Relaxed structures: amorphous Al oxynitride with 46% N

A learned potential made each cell by melting and quenching, and DFT then relaxed it at 0 K.

A cell of the glass, with its volume free (Al45N25O30), relaxed in r2SCAN+rVV10:
100
Lattice="10.3408 0 0 0 10.3408 0 0 0 10.3408" pbc="T T T"
N 1.605 9.419 0.041
O 4.121 8.364 0.276
Al 3.534 6.662 0.353
N 9.245 0.083 0.457
N 1.007 2.22 0.519
N 3.847 1.121 0.581
O 3.38 4.009 0.553
Al 8.183 8.856 0.689
Al 5.423 2.071 0.764
Al 8.16 1.431 0.943
Al 0.844 7.945 0.907
Al 0.705 0.415 0.984
Al 2.7 2.463 1.207
Al 9.019 5.917 1.242
Al 3.214 9.769 1.156
N 8.404 3.141 1.252
O 6.556 0.867 1.433
N 9.4 7.729 1.442
N 0.303 4.993 1.567
N 6.648 8.435 1.655
Al 10.194 3.187 1.752
O 5.55 3.481 1.812
O 7.491 5.626 2.122
N 3.44 6.193 2.193
Al 7.169 3.877 2.37
N 1.557 0.035 2.533
Al 4.175 4.468 2.499
Al 5.853 9.877 2.546
Al 1.611 5.862 2.59
O 1.175 7.605 2.664
N 4.092 9.392 2.81
O 2.963 3.091 2.889
Al 6.996 7.138 2.936
Al 9.855 8.17 3.334
N 10.239 2.456 3.402
Al 4.007 7.543 3.453
Al 0.456 0.797 3.809
O 9.377 9.897 3.757
O 5.041 4.933 3.955
O 8.356 7.321 4.038
Al 2.646 9.725 3.954
O 6.491 0.251 4.142
O 7.241 3.326 4.078
O 5.711 7.54 4.086
O 1.357 5.55 4.27
Al 2.756 2.391 4.522
Al 8.937 2.906 4.574
N 2.928 8.041 4.928
Al 8.086 10.294 4.938
N 1.936 0.763 5.065
Al 5.785 3.887 5.102
O 0.035 7.951 5.181
Al 1.498 7.017 5.313
N 4.448 2.517 5.379
Al 5.434 0.977 5.551
O 8.888 1.382 5.587
Al 0.752 4.555 5.609
Al 5.936 8.4 5.606
N 9.387 4.188 5.71
O 2.03 3.398 5.816
Al 8.751 7.595 5.778
O 4.754 9.727 5.923
N 7.576 8.993 6.206
O 1.19 5.92 6.694
Al 3.579 8.48 6.683
O 6.537 1.552 6.768
N 6.366 4.559 6.822
O 5.185 7.415 6.843
Al 3.452 3.176 6.896
Al 1.806 0.764 6.956
Al 8.248 4.712 6.95
O 8.569 6.484 7.161
Al 8.974 1.748 7.331
O 2.301 9.519 7.462
Al 5.203 5.866 7.682
Al 6.54 2.928 7.868
N 3.775 4.681 7.87
O 2.901 7.321 7.902
N 0.294 1.239 7.989
O 8.297 3.23 8.045
Al 6.931 9.634 8.04
N 2.911 1.856 8.058
Al 2.239 5.669 8.088
O 8.245 0.421 8.297
O 10.176 8.468 8.557
O 5.343 10.094 8.636
Al 8.829 7.258 8.736
O 1.161 4.232 8.792
Al 1.755 8.403 8.796
Al 4.311 1.122 9.033
Al 1.323 2.442 8.994
Al 9.787 10.207 8.97
N 7.426 8.29 9.346
N 5.503 2.68 9.352
Al 4.528 4.284 9.576
N 5.136 6.092 9.706
O 9.248 5.862 9.769
N 1.726 6.691 10.016
Al 0.591 5.234 10.099
Al 5.823 7.829 10.268

A cell of the glass, with its volume free (Al46N26O30), relaxed in r2SCAN+rVV10:
102
Lattice="10.4103 0 0 0 10.4103 0 0 0 10.4103" pbc="T T T"
N 10.088 5.762 0.312
Al 6.499 8.406 0.304
N 7.539 2.284 0.441
O 2.258 7.12 0.446
Al 9.479 9.897 0.578
Al 4.545 4.75 0.72
N 7.543 9.87 0.748
Al 0.04 3.985 0.842
N 4.282 2.846 0.938
Al 7.412 5.585 1.417
Al 6.087 2.712 1.527
O 6.654 7.187 1.591
O 9.82 8.346 1.6
O 1.484 3.596 1.783
N 6.072 4.519 1.859
Al 10.058 6.623 1.945
Al 8.543 1.98 2.048
O 9.258 3.598 2.145
O 3.763 5.552 2.102
N 9.759 0.531 2.173
Al 2.969 2.645 2.196
Al 2.57 6.832 2.152
O 5.374 9.29 2.392
Al 6.84 10.283 2.448
O 8.606 5.927 2.709
N 2.748 0.881 2.855
N 6.78 1.633 2.853
Al 3.764 9.746 3.05
N 1.063 6.232 3.059
Al 9.403 9.254 3.087
Al 0.912 0.466 3.223
Al 6.356 7.86 3.228
N 2.921 8.157 3.267
Al 5.042 5.016 3.357
Al 1.426 4.446 3.493
N 7.686 9.129 3.705
N 3.026 3.553 3.91
Al 8.852 4.577 3.961
N 5.401 6.701 4.324
N 0.395 9.253 4.256
Al 1.34 7.619 4.404
Al 2.658 1.796 4.597
Al 6.712 2.34 4.572
O 8.398 2.925 4.598
O 0.088 4.179 4.605
N 5.702 3.897 4.741
O 4.37 9.634 4.744
N 0.895 1.476 4.763
Al 4.007 7.872 4.807
O 8.004 5.592 5.228
Al 7.961 9.811 5.425
Al 9.946 2.528 5.453
Al 4.004 3.649 5.608
N 6.614 0.853 5.723
Al 6.125 5.517 5.709
Al 0.422 0 5.818
O 2.61 7.515 5.774
N 3.794 1.721 6.049
O 0.313 6.649 5.971
Al 4.941 0.19 6.097
N 9.203 0.663 6.279
Al 8.91 6.65 6.337
N 8.338 8.404 6.633
O 2.26 3.846 6.698
O 4.489 5.019 6.666
O 10.158 3.268 7.06
Al 0.585 4.861 7.054
O 0.737 9.191 7.126
Al 7.667 1.106 7.165
O 6.485 6.422 7.206
Al 1.591 7.523 7.211
N 5.19 9.243 7.34
O 1.161 1.233 7.502
Al 2.701 2.116 7.513
Al 6.751 8.301 7.635
O 9.259 5.637 7.788
Al 3.316 4.874 8.016
Al 9.386 9.298 8.038
O 8.08 2.369 8.248
N 1.712 5.889 8.237
Al 10.093 1.913 8.328
O 7.668 10.2 8.407
O 2.472 8.395 8.643
Al 1.521 10.142 8.624
O 3.545 3.22 8.703
Al 6.209 6.025 8.898
Al 4.498 9.925 8.862
N 3.047 0.633 9.034
O 10.055 7.823 9.073
Al 8.846 6.473 9.306
N 7.239 7.508 9.32
N 10.176 0.1 9.359
O 5.511 0.952 9.464
N 4.485 5.752 9.526
Al 8.242 3.393 9.632
Al 0.944 6.707 9.711
Al 3.583 7.424 9.693
Al 4.052 1.933 9.785
O 10.031 3.11 9.776
Al 7.194 0.747 9.882
O 7.532 5.037 9.911
O 4.779 8.658 10.149

A cell of the glass, with its volume free (Al46N26O30), relaxed in r2SCAN+rVV10:
102
Lattice="10.3013 0 0 0 10.3013 0 0 0 10.3013" pbc="T T T"
N 3.412 2.89 0.057
O 3.333 10.001 0.057
Al 1.66 9.18 0.2
O 7.244 9.379 0.197
N 8.429 1.642 0.374
Al 8.718 6.219 0.461
Al 1.634 2.477 0.668
O 6.125 4.112 0.703
Al 5.591 6.345 0.718
O 5.454 0.585 0.89
N 10.182 9.484 0.881
Al 8.904 3.298 1.028
O 5.01 8.011 1.045
Al 1.928 6.059 1.132
Al 7.186 0.612 1.189
Al 4.447 3.86 1.214
O 0.001 6.42 1.251
N 3.957 5.698 1.477
Al 3.896 0.337 1.628
Al 9.659 0.86 1.624
N 7.241 6.345 1.631
N 2.061 7.915 1.575
N 0.186 2.582 1.796
O 2.578 1.364 2.114
Al 0.248 8.042 2.086
Al 3.747 7.732 2.286
Al 6.606 4.669 2.496
O 8.175 3.794 2.598
O 1.909 4.706 2.565
N 8.171 0.58 2.755
O 4.032 9.515 2.958
N 4.865 3.739 3.091
Al 0.76 3.536 3.288
Al 7.648 7.058 3.266
Al 3.534 5.125 3.358
N 9.373 7.869 3.543
Al 2.115 0.865 3.744
Al 8.371 9.414 3.842
O 3.884 6.839 3.866
N 6.734 8.518 3.984
N 1.006 9.827 4.15
O 5.903 1.052 4.214
Al 5.289 9.651 4.208
Al 8.507 4.366 4.279
N 7.113 5.603 4.315
Al 7.679 1.456 4.378
O 0.946 2.159 4.394
Al 4.865 2.49 4.448
O 10.244 4.683 4.471
O 3.409 1.446 4.867
Al 0.351 8.295 4.875
O 1.583 7.076 5.135
O 2.74 4.808 5.232
N 8.698 0.201 5.335
Al 0.161 0.762 5.278
N 7.859 3.02 5.262
Al 3.361 7.381 5.529
Al 6.225 7.605 5.537
Al 1.051 5.45 5.691
N 4.626 8.779 5.701
Al 6.418 4.825 5.916
N 5.179 3.299 6.078
O 5.323 6.262 6.326
Al 2.822 1.402 6.571
Al 3.606 4.081 6.616
O 10.019 8.311 6.58
O 7.511 7.952 6.75
Al 8.038 9.69 6.845
N 1.166 0.628 6.855
O 6.463 0.245 6.999
Al 8.169 3.33 7.011
Al 5.698 1.911 7.327
N 7.727 5.11 7.311
O 3.082 7.131 7.31
Al 4.949 9.609 7.278
N 2.398 3.004 7.477
N 0.298 5.749 7.454
Al 8.756 6.742 7.49
Al 0.35 9.545 7.7
N 4.141 0.885 7.785
N 9.601 2.74 7.913
Al 0.927 2.063 8.079
O 4.015 4.911 8.123
Al 4.734 6.585 8.06
Al 1.609 6.861 8.275
N 6.946 2.671 8.364
N 9.005 10.149 8.369
O 5.099 8.459 8.609
Al 10.005 4.386 8.706
Al 8.432 1.604 8.877
O 1.271 8.534 8.866
Al 2.709 4.159 9.083
Al 6.951 4.445 9.187
O 5.941 6.045 9.305
O 8.816 7.346 9.295
Al 3.314 1.285 9.357
O 1.485 1.173 9.605
O 1.04 3.683 9.676
O 2.161 5.895 9.654
Al 8.86 9.068 9.85
N 8.684 4.579 10.003
Al 5.489 9.191 10.196

A cell of the glass, with its volume free (Al45N25O30), relaxed in r2SCAN+rVV10:
100
Lattice="10.3844 0 0 0 10.3844 0 0 0 10.3844" pbc="T T T"
O 8.804 4.244 0.05
Al 0.932 6.262 0.007
Al 5.142 5.54 0.099
N 2.268 7.535 0.09
Al 1.584 9.237 0.063
N 1.987 2.641 0.262
Al 0.122 3.379 0.413
O 9.704 6.824 0.372
Al 8.957 1.273 0.469
N 2.859 0.147 0.597
Al 7.28 3.487 0.63
Al 9.113 8.502 0.578
N 7.148 1.632 0.738
N 6.797 6.092 0.76
Al 6.432 7.975 0.8
O 0.934 4.853 1.114
Al 2.535 4.058 1.207
O 0.275 9.087 1.291
Al 4.414 9.744 1.278
N 3.817 5.337 1.383
O 9.984 2.136 1.685
Al 3.207 7.142 1.657
Al 2.237 1.476 1.843
O 7.837 8.519 1.838
N 4.818 7.984 1.933
O 7.593 3.838 2.359
Al 7.196 5.579 2.434
Al 6.752 1.097 2.561
N 2.856 3.083 2.812
N 5.155 0.127 2.865
Al 0.924 8.922 2.936
O 2.222 7.798 2.952
N 1.313 0.372 3.137
Al 4.107 4.729 3.129
O 8.358 0.652 3.197
Al 10.002 1.213 3.213
Al 5.12 8.769 3.546
Al 8.201 8.215 3.551
O 5.953 2.303 3.724
N 5.784 5.172 3.698
N 8.228 6.279 3.772
Al 6.884 3.692 3.999
Al 1.799 3.876 4.046
O 0.118 4.535 4.052
O 2.78 5.39 4.123
N 9.967 8.296 4.083
Al 9.99 6.304 4.255
N 6.621 8.247 4.522
Al 4.963 1.055 4.584
O 0.259 1.996 4.767
Al 6.629 6.402 4.781
Al 1.72 0.662 4.896
O 4.307 9.183 5.133
O 3.293 1.505 5.303
Al 9.858 3.477 5.342
O 8.08 3.696 5.354
Al 2.195 5.723 5.8
N 6.218 0.666 5.886
O 1.958 3.871 5.864
Al 0.04 8.355 5.907
N 0.417 6.462 5.954
Al 6.031 9.261 5.965
N 1.502 9.54 6.006
Al 3.14 8.525 6.276
O 6.339 5.547 6.358
N 3.385 6.739 6.636
Al 2.979 2.673 6.697
Al 7.459 1.344 6.989
Al 7.661 4.495 7.016
O 9.996 3.76 7.105
O 9.347 1.11 7.179
O 9.111 8.681 7.201
Al 5.083 6.441 7.28
O 4.246 3.604 7.395
N 6.089 8.101 7.374
Al 10.301 5.587 7.558
O 7.011 2.98 7.702
Al 1.872 10.14 7.738
N 1.966 1.626 7.888
Al 7.803 7.634 7.909
Al 0.142 2.228 7.956
N 8.467 5.854 8.026
N 3.279 9.023 8.097
O 7.376 0.319 8.414
Al 9.196 10.098 8.4
Al 5.407 3.06 8.512
N 1.289 5.784 8.671
Al 2.779 6.941 8.668
Al 4.925 8.537 8.802
O 0.634 9.712 8.916
N 4.635 6.588 9.076
O 4.797 1.559 9.234
Al 2.968 1.509 9.61
O 9.874 2.158 9.57
O 7.827 7.876 9.667
Al 6.301 0.601 9.781
O 5.839 3.949 9.981
Al 8.331 5.965 9.982
O 8.94 10.081 10.19
N 5.596 9.408 10.269

A cell of the glass, with its volume free (Al46N26O30), relaxed in r2SCAN+rVV10:
102
Lattice="10.2831 0 0 0 10.2831 0 0 0 10.2831" pbc="T T T"
Al 8.217 0.158 0.173
O 5.947 3.863 0.22
N 8.951 4.552 0.522
Al 9.548 2.815 0.613
Al 5.739 7.825 0.575
N 3.72 10.07 0.56
O 9.995 6.921 0.786
N 6.618 9.546 0.79
O 7.006 6.617 0.986
Al 1.573 6.728 1.043
N 3.045 3.047 1.232
O 8.411 1.613 1.256
Al 3.47 1.352 1.529
O 4.385 7.398 1.688
Al 0.196 9.242 1.681
O 5.251 1.609 1.829
Al 5.325 3.412 1.809
Al 8.532 6.96 1.826
Al 3.286 9.078 2.125
O 0.122 3.062 2.217
Al 5.943 0.034 2.342
Al 10.098 4.828 2.322
N 1.643 8.227 2.317
O 8.873 8.579 2.371
O 7.013 3.64 2.615
N 1.549 5.509 2.6
Al 2.649 4.011 2.724
O 10.124 0.352 2.8
O 2.718 0.571 2.91
Al 7.899 2.129 2.868
N 4.473 4.418 3.146
Al 4.612 6.3 3.126
N 8.871 5.87 3.292
O 4.711 9.37 3.261
N 7.2 0.536 3.536
Al 8.741 9.83 3.609
Al 0.431 1.853 3.655
Al 7.287 5 3.834
O 6.246 6.53 3.826
Al 1.745 6.965 3.759
O 2.019 2.899 4.089
O 9.057 2.458 4.247
N 3.482 7.019 4.463
Al 2.867 1.056 4.658
O 4.766 1.659 4.763
Al 4.977 3.492 4.787
Al 9.182 7.071 4.806
Al 4.129 8.727 4.868
O 0.97 0.864 5.042
Al 6.19 0.49 5.103
O 8.922 8.928 5.088
N 6.736 3.914 5.249
O 0.606 6.783 5.163
Al 6.402 7.239 5.5
O 2.896 9.714 5.554
Al 8.057 2.67 5.698
O 3.638 4.258 5.74
N 5.729 9.011 5.742
Al 2.113 3.373 5.879
Al 3.698 6.001 6.043
N 7.997 6.444 6.014
N 7.462 1.018 6.335
O 2.785 1.832 6.41
Al 1.43 0.029 6.581
N 5.372 6.255 6.623
N 0.728 4.092 6.724
Al 0.688 5.918 6.798
Al 8.872 9.96 6.764
Al 6.855 4.835 6.953
O 2.389 6.351 7.187
O 0.202 9.075 7.234
O 8.388 3.38 7.318
O 10.103 1.126 7.394
Al 5.991 9.346 7.563
Al 8.252 7.032 7.737
Al 10.064 2.929 7.752
O 5.902 3.429 7.825
O 7.757 8.817 7.755
Al 3.541 1.393 7.948
Al 6.803 1.86 7.925
N 5.27 0.718 8.228
N 9.965 6.65 8.244
N 2.243 0.122 8.36
Al 5.405 6.616 8.4
N 7.13 5.879 8.629
O 3.374 2.898 8.868
Al 0.389 8.287 8.882
Al 2.618 6.168 8.974
N 5.09 8.403 9.04
Al 0.585 0.719 9.055
O 7.822 1.166 9.127
Al 4.796 3.948 9.112
N 4.268 5.629 9.315
Al 3.118 9.106 9.363
N 0.462 2.499 9.534
N 1.996 7.761 9.701
Al 10.049 5.613 9.766
Al 5.346 10.223 9.908
Al 2.059 3.425 10.023
N 1.505 5.165 10.033
N 10.006 9.701 10.147
Al 7.252 5.073 10.278

A cell of the glass, with its volume free (Al45N25O30), relaxed in r2SCAN+rVV10:
100
Lattice="10.2667 0 0 0 10.2667 0 0 0 10.2667" pbc="T T T"
N 3.84 6.812 0.14
O 2.646 9.542 0.16
Al 8.588 6.639 0.31
O 5.511 4.449 0.446
N 9.433 5.052 0.475
N 6.837 6.978 0.83
O 5.202 9.432 0.751
Al 9.222 3.227 0.872
N 7.771 2.155 0.978
Al 1.114 4.84 1.068
O 9.526 7.891 1.173
Al 10.01 9.561 1.276
Al 2.069 2.351 1.388
O 2.941 3.849 1.394
N 0.521 3.265 1.914
Al 4.578 4.01 1.889
Al 3.399 6.685 1.905
Al 2.738 9.549 1.905
O 1.578 6.284 2.079
O 7.405 9.69 2.302
O 9.703 0.606 2.411
O 1.098 8.992 2.376
Al 7.934 1.184 2.452
Al 5.557 9.187 2.478
N 2.532 0.985 2.608
Al 6.275 6.266 2.559
Al 0.239 7.365 2.588
O 3.744 8.302 2.645
N 4.544 5.596 2.838
O 4.97 2.762 3.106
Al 0.867 0.631 3.51
O 6.253 7.791 3.5
O 7.111 5.068 3.606
Al 7.906 8.51 3.647
Al 0.726 3.777 3.651
Al 3.992 1.351 3.788
N 9.184 7.233 3.798
N 5.097 10.161 3.985
N 7.506 1.986 4.106
Al 6.374 3.535 4.374
O 0.748 2.139 4.472
N 2.212 4.409 4.638
Al 3.953 5.154 4.564
Al 8.439 5.767 4.663
N 9.722 4.426 4.804
O 0.392 9.837 4.821
O 7.907 9.71 4.934
Al 6.538 0.556 4.973
Al 4.52 8.496 5.022
Al 8.802 2.823 5.217
N 3.382 1.49 5.622
Al 2.108 2.762 5.561
N 4.951 3.879 5.55
N 4.458 6.627 5.775
N 2.762 8.787 5.797
O 7.506 3.812 5.923
Al 0.902 8.475 5.866
Al 9.277 10.158 5.881
Al 0.881 4.942 5.976
O 7.771 6.605 6.25
O 5.845 8.808 6.255
N 0.87 6.702 6.403
O 9.267 1.565 6.454
O 6.039 1.087 6.614
Al 4.744 2.327 6.6
Al 2.817 7.127 6.742
Al 2.945 0.071 6.767
Al 6.076 7.144 6.99
N 9.714 8.877 7.046
N 1.3 3.382 7.119
Al 4.608 4.894 7.051
Al 9.35 6.975 7.252
Al 7.544 4.484 7.511
O 3.105 5.547 7.643
O 1.454 0.629 7.691
Al 0.209 2.021 7.691
O 9.183 5.148 7.763
Al 5.872 9.84 7.752
N 4.225 3.183 8.16
N 6.036 5.409 8.159
O 4.095 10.138 8.155
O 2.573 7.874 8.402
O 7.104 3.015 8.549
Al 2.467 3.428 8.666
N 5.671 8.042 8.71
Al 9.083 9.216 8.702
O 8.798 7.457 8.978
N 7.478 10.149 9.026
Al 10.085 4.422 9.072
N 9.667 2.583 9.234
Al 5.632 3.701 9.166
Al 2.602 6.263 9.188
Al 1.685 0.324 9.415
Al 7.951 1.72 9.481
Al 3.934 8.623 9.455
N 1.558 4.827 9.559
Al 5.576 6.347 9.832
O 2.138 1.963 9.91
O 0.026 9.976 9.861
Al 6.607 8.786 10.158
